Relaxed structures: Ama2 Sr2GeSe4(100) on F-43m LiAlGe(110)

2 cells of Sr2GeSe4(100) on 3 of LiAlGe(110), with [001] along [1-1-2]; the film is strained by −2.0% and −2.4% in the plane and +2.2% along its normal. The learned potential PET-MAD placed the film on the substrate, for up to three pairs of terminations. DFT then relaxed up to 6 Å on each side of the interface, with the rest of the substrate held and the rest of the film rigid, and the same atoms of each slab alone.

The interface (33 Al, 41 Ge, 33 Li, 32 Se and 16 Sr atoms), relaxed in r2SCAN+rVV10:
155
Lattice="4.2082 5.9513 0 -8.4164 5.9513 0 0 0 57.6" pbc="T T F"
Li -4.209 5.789 7.143
Li -0.001 5.789 7.143
Li -4.209 11.741 7.143
Ge -6.313 7.388 7.365
Ge -2.105 7.388 7.365
Ge 2.103 7.388 7.365
Al -0.001 2.587 7.924
Al -4.209 8.538 7.924
Al 0 8.538 7.924
Al -6.312 6.014 9.509
Al -2.104 6.014 9.509
Al 2.105 6.014 9.509
Li -2.104 3.006 9.609
Li 2.104 3.006 9.609
Ge -4.208 4.513 9.55
Ge 0.001 4.513 9.55
Li -2.104 8.957 9.609
Ge -4.208 10.464 9.55
Al 0 2.965 11.666
Li -4.208 5.945 11.676
Li 0.001 5.945 11.676
Ge -6.312 7.429 11.694
Ge -2.104 7.429 11.694
Ge 2.104 7.429 11.694
Al -4.208 8.917 11.666
Al 0 8.917 11.666
Li -4.208 11.896 11.676
Li -2.104 2.976 13.776
Li 2.104 2.976 13.776
Ge -4.208 4.463 13.776
Ge 0 4.463 13.776
Al -6.312 5.951 13.776
Al -2.104 5.951 13.776
Al 2.104 5.951 13.776
Li -2.104 8.927 13.776
Ge -4.208 10.415 13.776
Li 0 0 15.88
Ge -2.104 1.488 15.88
Al -4.208 2.976 15.88
Al 0 2.976 15.88
Li -4.208 5.951 15.88
Li 0 5.951 15.88
Ge -6.312 7.439 15.88
Ge -2.104 7.439 15.88
Al -4.208 8.927 15.88
Li -2.104 2.976 17.985
Li 2.104 2.976 17.985
Ge -4.208 4.463 17.985
Ge 0 4.463 17.985
Al -6.312 5.951 17.985
Al -2.104 5.951 17.985
Al 2.104 5.951 17.985
Li -2.104 8.927 17.985
Ge -4.208 10.415 17.985
Li 0 0 20.089
Ge -2.104 1.488 20.089
Al -4.208 2.976 20.089
Al 0 2.976 20.089
Li -4.208 5.951 20.089
Li 0 5.951 20.089
Ge -6.312 7.439 20.089
Ge -2.104 7.439 20.089
Al -4.208 8.927 20.089
Li -2.104 2.976 22.193
Li 2.104 2.976 22.193
Ge -4.208 4.463 22.193
Ge 0 4.463 22.193
Al -6.312 5.951 22.193
Al -2.104 5.951 22.193
Al 2.104 5.951 22.193
Li -2.104 8.927 22.193
Ge -4.208 10.415 22.193
Ge -2.1 1.493 24.283
Al -4.196 2.989 24.306
Al 0.004 2.985 24.313
Li 0.001 5.948 24.316
Li 4.181 5.939 24.29
Li -4.192 5.953 24.294
Ge -6.327 7.416 24.278
Ge -2.091 7.437 24.31
Al -4.214 8.906 24.302
Li 2.101 2.988 26.313
Li -2.098 3.062 26.326
Ge -4.191 4.541 26.415
Al -6.317 5.92 26.367
Al 2.12 6.042 26.428
Li -2.069 8.983 26.369
Ge -4.236 10.448 26.432
Ge 0.03 4.563 26.511
Al -2.114 6.021 26.484
Al 0.069 2.589 28.065
Al -4.261 8.549 28.078
Al 0.044 8.815 28.255
Ge -2.059 1.572 28.528
Ge -6.328 7.206 28.51
Ge -2.101 7.517 28.59
Li 3.671 5.519 28.98
Li -3.989 6.16 29.624
Sr 0.072 5.75 29.786
Se 2.211 3.696 30.678
Se -4.574 3.805 30.673
Li -6.318 5.757 30.697
Se -4.68 7.019 32.288
Se 1.562 7.108 32.413
Ge -3.607 4.921 32.603
Ge 2.628 4.998 32.621
Se -1.292 5.327 32.591
Sr 0.037 2.485 32.656
Se -3.461 11.333 32.733
Sr -2.14 8.448 32.757
Se -4.295 3.877 34.609
Se 1.99 3.873 34.615
Sr -5.955 6.526 35.129
Sr 0.341 6.481 35.153
Se -0.657 1.298 35.799
Se -2.761 7.249 35.799
Ge 0.138 2.333 37.778
Se -6.446 4.664 37.778
Se -0.133 4.664 37.778
Sr -3.238 4.923 37.782
Sr 3.074 4.923 37.782
Se -5.927 7.983 37.779
Se 0.385 7.983 37.779
Ge -1.966 8.284 37.778
Se -0.655 1.301 39.76
Se -2.759 7.252 39.76
Sr -6.034 6.463 40.41
Sr 0.278 6.463 40.41
Se -4.282 3.864 41.06
Se 2.03 3.864 41.06
Sr -0.007 2.639 43.035
Ge -3.575 4.957 43.041
Ge 2.737 4.957 43.041
Se -7.599 5.479 43.04
Se -1.287 5.479 43.04
Se -4.641 7.075 43.04
Se 1.672 7.075 43.04
Sr -2.112 8.591 43.035
Se -4.287 3.863 45.019
Se 2.025 3.863 45.019
Sr -6.045 6.461 45.651
Sr 0.3 6.542 45.73
Se -0.648 1.391 46.231
Se -2.711 7.251 46.237
Sr -3.114 4.688 47.87
Sr 2.963 5.069 48.126
Ge 0.216 2.364 48.232
Se -5.833 8.083 48.174
Ge -1.961 8.072 48.343
Se -2.3 10.43 48.264
Se -0.103 4.658 48.358
Se 0.357 7.856 48.588
Se -2.954 6.888 50.131
Se -0.463 1.235 50.2
Sr -5.952 6.377 50.478

The strained slab of Ama2 Sr2GeSe4(100) alone (8 Ge, 32 Se and 16 Sr atoms), relaxed in r2SCAN+rVV10:
56
Lattice="4.2082 5.9513 0 -8.4164 5.9513 0 0 0 33.6" pbc="T T F"
Sr 0.212 6.561 6.715
Se 1.944 4.088 7.003
Se -4.525 3.606 7.076
Se -4.721 7.058 8.611
Se -7.58 5.56 8.846
Ge -3.742 4.946 8.867
Ge 2.766 5.11 8.977
Se -1.396 5.41 8.953
Se 1.758 7.269 9.034
Sr 0.208 2.641 9.06
Sr -2.334 8.68 9.327
Se -4.272 3.966 10.975
Se 2.141 3.957 10.978
Sr -5.944 6.575 11.473
Sr 0.304 6.511 11.554
Se -0.627 1.352 12.189
Se -2.731 7.303 12.189
Ge 0.168 2.387 14.168
Se -6.415 4.718 14.168
Se -0.103 4.718 14.168
Sr -3.208 4.978 14.172
Sr 3.104 4.978 14.172
Se -5.897 8.038 14.169
Se 0.415 8.038 14.169
Ge -1.936 8.338 14.168
Se -0.625 1.355 16.151
Se -2.729 7.306 16.151
Sr -6.004 6.518 16.8
Sr 0.308 6.518 16.8
Se -4.252 3.918 17.45
Se 2.06 3.918 17.45
Sr 0.023 2.694 19.425
Ge -3.545 5.011 19.431
Ge 2.767 5.011 19.431
Se -7.569 5.534 19.43
Se -1.257 5.534 19.43
Se -4.61 7.129 19.43
Se 1.702 7.129 19.43
Sr -2.081 8.645 19.425
Se -4.257 3.917 21.409
Se 2.055 3.917 21.409
Sr -6.015 6.516 22.041
Sr 0.331 6.596 22.121
Se -0.618 1.445 22.621
Se -2.68 7.305 22.627
Sr -3.084 4.743 24.26
Sr 2.993 5.124 24.517
Ge 0.246 2.419 24.623
Se -5.802 8.137 24.564
Se -0.073 4.713 24.748
Ge -1.931 8.126 24.733
Se -2.269 10.484 24.654
Se 0.387 7.91 24.979
Se -2.924 6.942 26.521
Se -0.433 1.29 26.59
Sr -5.922 6.431 26.868
